Relaxed crystal structures

Pt5Cd3 (Cmmm), relaxed in r2SCAN:
{"group": "Cmmm", "cell": {"a": 7.899, "b": 8.122, "c": 4.121}, "sites": [["Pt", "2a", 0, 0, 0], ["Pt", "4e", 0.25, 0.25, 0], ["Pt", "4h", 0.2538, 0, 0.5], ["Cd", "2b", 0.5, 0, 0], ["Cd", "4j", 0, 0.2402, 0.5]]}

Pt5Ga3 (Cmmm), relaxed in r2SCAN:
{"group": "Cmmm", "cell": {"a": 7.493, "b": 8.007, "c": 3.967}, "sites": [["Pt", "2a", 0, 0, 0], ["Pt", "4e", 0.25, 0.25, 0], ["Pt", "4h", 0.2945, 0, 0.5], ["Ga", "2b", 0.5, 0, 0], ["Ga", "4j", 0, 0.2126, 0.5]]}

Pt10Zn6B (Imm2), no spin, relaxed in r2SCAN:
{"group": "Imm2", "cell": {"a": 8.036, "b": 7.94, "c": 7.622}, "sites": [["Pt", "2a", 0, 0, 0.975], ["Pt", "2b", 0, 0.5, -0.0023], ["Pt", "4c", 0.2565, 0, 0.2437], ["Pt", "4c", 0.2538, 0, 0.7462], ["Pt", "4d", 0, 0.2573, 0.2769], ["Pt", "4d", 0, 0.2547, 0.7242], ["Zn", "2a", 0, 0, 0.5261], ["Zn", "2b", 0, 0.5, 0.5007], ["Zn", "8e", 0.2308, 0.2529, -0.0026], ["B", "2a", 0, 0, 0.2377]]}

Pt5Zn3 (Cmmm), relaxed in r2SCAN:
{"group": "Cmmm", "cell": {"a": 7.364, "b": 7.951, "c": 3.968}, "sites": [["Pt", "2a", 0, 0, 0], ["Pt", "4e", 0.25, 0.25, 0], ["Pt", "4h", 0.2736, 0, 0.5], ["Zn", "2b", 0.5, 0, 0], ["Zn", "4j", 0, 0.2317, 0.5]]}

Th3Pt5 (P-62m), relaxed in r2SCAN:
{"group": "P-62m", "cell": {"a": 7.22, "c": 3.903}, "sites": [["Th", "3g", 0.3581, 0, 0.5], ["Pt", "2c", "1/3", "2/3", 0], ["Pt", "3f", 0.772, 0, 0]]}

Pt5Cd3 (P4/mmm), relaxed in r2SCAN:
{"group": "P4/mmm", "cell": {"a": 5.764, "c": 3.985}, "sites": [["Pt", "1a", 0, 0, 0], ["Pt", "4k", 0.2481, 0.2481, 0.5], ["Cd", "1c", 0.5, 0.5, 0], ["Cd", "2f", 0, 0.5, 0]]}

Pt5Hg3 (P4/mmm), relaxed in r2SCAN:
{"group": "P4/mmm", "cell": {"a": 5.844, "c": 3.978}, "sites": [["Pt", "1a", 0, 0, 0], ["Pt", "4k", 0.2459, 0.2459, 0.5], ["Hg", "1c", 0.5, 0.5, 0], ["Hg", "2f", 0, 0.5, 0]]}

Pt5Cd3 (I4/mmm), relaxed in r2SCAN:
{"group": "I4/mmm", "cell": {"a": 5.8, "c": 15.73}, "sites": [["Pt", "4e", 0, 0, 0.13], ["Pt", "8h", 0.2437, 0.2437, 0], ["Pt", "8f", 0.25, 0.25, 0.25], ["Cd", "4e", 0, 0, 0.3784], ["Cd", "8g", 0, 0.5, 0.1247]]}

Pt5Cd3 (P4/mmm), relaxed in r2SCAN:
{"group": "P4/mmm", "cell": {"a": 4.104, "c": 15.69}, "sites": [["Pt", "2f", 0, 0.5, 0], ["Pt", "2g", 0, 0, 0.1217], ["Pt", "4i", 0, 0.5, 0.2462], ["Pt", "2e", 0, 0.5, 0.5], ["Cd", "2h", 0.5, 0.5, 0.1231], ["Cd", "2g", 0, 0, 0.3732], ["Cd", "2h", 0.5, 0.5, 0.3726]]}

Na3Pt5 (P4/mmm), relaxed in r2SCAN:
{"group": "P4/mmm", "cell": {"a": 5.466, "c": 4.339}, "sites": [["Pt", "1a", 0, 0, 0], ["Pt", "4k", 0.2498, 0.2498, 0.5], ["Na", "1c", 0.5, 0.5, 0], ["Na", "2f", 0, 0.5, 0]]}

Pt5Cd3 (Pmmm), relaxed in r2SCAN:
{"group": "Pmmm", "cell": {"a": 4.042, "b": 8.269, "c": 3.96}, "sites": [["Pt", "1a", 0, 0, 0], ["Pt", "1d", 0.5, 0, 0.5], ["Pt", "1h", 0.5, 0.5, 0.5], ["Pt", "2n", 0, 0.2489, 0.5], ["Cd", "1e", 0, 0.5, 0], ["Cd", "2o", 0.5, 0.2414, 0]]}

Pt5Cd3 (P4/mmm), relaxed in BEEF-vdW:
{"group": "P4/mmm", "cell": {"a": 5.893, "c": 4.015}, "sites": [["Pt", "1a", 0, 0, 0], ["Pt", "4k", 0.248, 0.248, 0.5], ["Cd", "1c", 0.5, 0.5, 0], ["Cd", "2f", 0, 0.5, 0]]}

Pt5Ag3 (R-3m), relaxed in BEEF-vdW:
{"group": "R-3m", "cell": {"a": 2.83, "c": 57.652}, "sites": [["Ag", "3a", 0, 0, 0], ["Ag", "6c", 0, 0, 0.1247], ["Pt", "6c", 0, 0, 0.2505], ["Pt", "6c", 0, 0, 0.3751], ["Pt", "3b", 0, 0, 0.5]]}

Pt5Cd3 (I4/mmm), relaxed in r2SCAN:
{"group": "I4/mmm", "cell": {"a": 5.831, "c": 7.757}, "sites": [["Pt", "2a", 0, 0, 0], ["Pt", "8f", 0.25, 0.25, 0.25], ["Cd", "2b", 0, 0, 0.5], ["Cd", "4c", 0, 0.5, 0]]}
